Relaxed crystal structures

Li2PbS3 (Cmc21), relaxed in r2SCAN+rVV10:
{"group": "Cmc2_1", "cell": {"a": 12.106, "b": 6.912, "c": 6.518}, "sites": [["Li", "8b", 0.1711, 0.3374, 0.995], ["Pb", "4a", 0, 0.1866, 0.4783], ["S", "8b", 0.1717, 0.3366, 0.3644], ["S", "4a", 0, 0.173, 0.8759]]}

Na2GeS3 (Cc), relaxed in r2SCAN+rVV10:
{"group": "Cc", "cell": {"a": 13.1, "b": 7.197, "c": 7.189, "beta": 120.72}, "sites": [["Na", "4a", 0.318, 0.0834, 0.95], ["Na", "4a", 0.636, 0.0661, 0.8192], ["Ge", "4a", -0.0316, 0.0715, -0.0955], ["S", "4a", 0.0881, 0.0324, 0.2761], ["S", "4a", 0.8094, 0.9068, 0.7557], ["S", "4a", 0.9632, 0.3723, 0.8744]]}

Na2SiS3 (Cc), relaxed in r2SCAN+rVV10:
{"group": "Cc", "cell": {"a": 12.671, "b": 7.195, "c": 6.981, "beta": 118.73}, "sites": [["Na", "4a", 0.318, 0.0938, 0.95], ["Na", "4a", 0.6349, 0.0817, 0.821], ["Si", "4a", 0.968, 0.0719, 0.8951], ["S", "4a", 0.0839, 0.0197, 0.2531], ["S", "4a", 0.8129, 0.9157, 0.7559], ["S", "4a", 0.9618, 0.3616, 0.8759]]}

Na2GeSe3 (Cc), relaxed in r2SCAN+rVV10:
{"group": "Cc", "cell": {"a": 14.064, "b": 7.252, "c": 7.637, "beta": 121.76}, "sites": [["Na", "4a", 0.318, 0.071, 0.95], ["Na", "4a", 0.64, 0.0434, 0.8052], ["Ge", "4a", 0.971, 0.0708, 0.9013], ["Se", "4a", 0.0912, 0.0382, 0.2786], ["Se", "4a", 0.8116, 0.8955, 0.7381], ["Se", "4a", 0.9657, 0.3878, 0.868]]}

K2PbS3 (Cmc21), relaxed in r2SCAN+rVV10:
{"group": "Cmc2_1", "cell": {"a": 12.669, "b": 7.945, "c": 7.145}, "sites": [["K", "8b", 0.1616, 0.6573, 0.23], ["Pb", "4a", 0, 0.1016, 0.2764], ["S", "8b", 0.1391, 0.0357, 0.013], ["S", "4a", 0, 0.3919, 0.3898]]}

K2PbS3 (Cc), no spin, relaxed in r2SCAN+rVV10:
{"group": "Cc", "cell": {"a": 12.66, "b": 7.961, "c": 7.153, "beta": 92.09}, "sites": [["K", "4a", 0.1616, 0.6543, 0.23], ["K", "4a", 0.8383, 0.6599, 0.232], ["Pb", "4a", -0.002, 0.1014, 0.2769], ["S", "4a", 0.1354, 0.0436, 0.0075], ["S", "4a", 0.8572, 0.0279, 0.0193], ["S", "4a", -0.0016, 0.3913, 0.3893]]}

Na2GeS3 (Cc), relaxed in r2SCAN+rVV10:
{"group": "Cc", "cell": {"a": 6.284, "b": 14.89, "c": 5.787, "beta": 89.1}, "sites": [["Na", "4a", 0, 0.4041, 0.995], ["Na", "4a", 0.9802, 0.7599, 1.0306], ["Ge", "4a", 0.07, 0.0801, -0.0324], ["S", "4a", 0.9423, 0.0529, 0.6102], ["S", "4a", 0.4115, 0.0837, -0.0059], ["S", "4a", 0.9256, 0.2096, 0.0529]]}
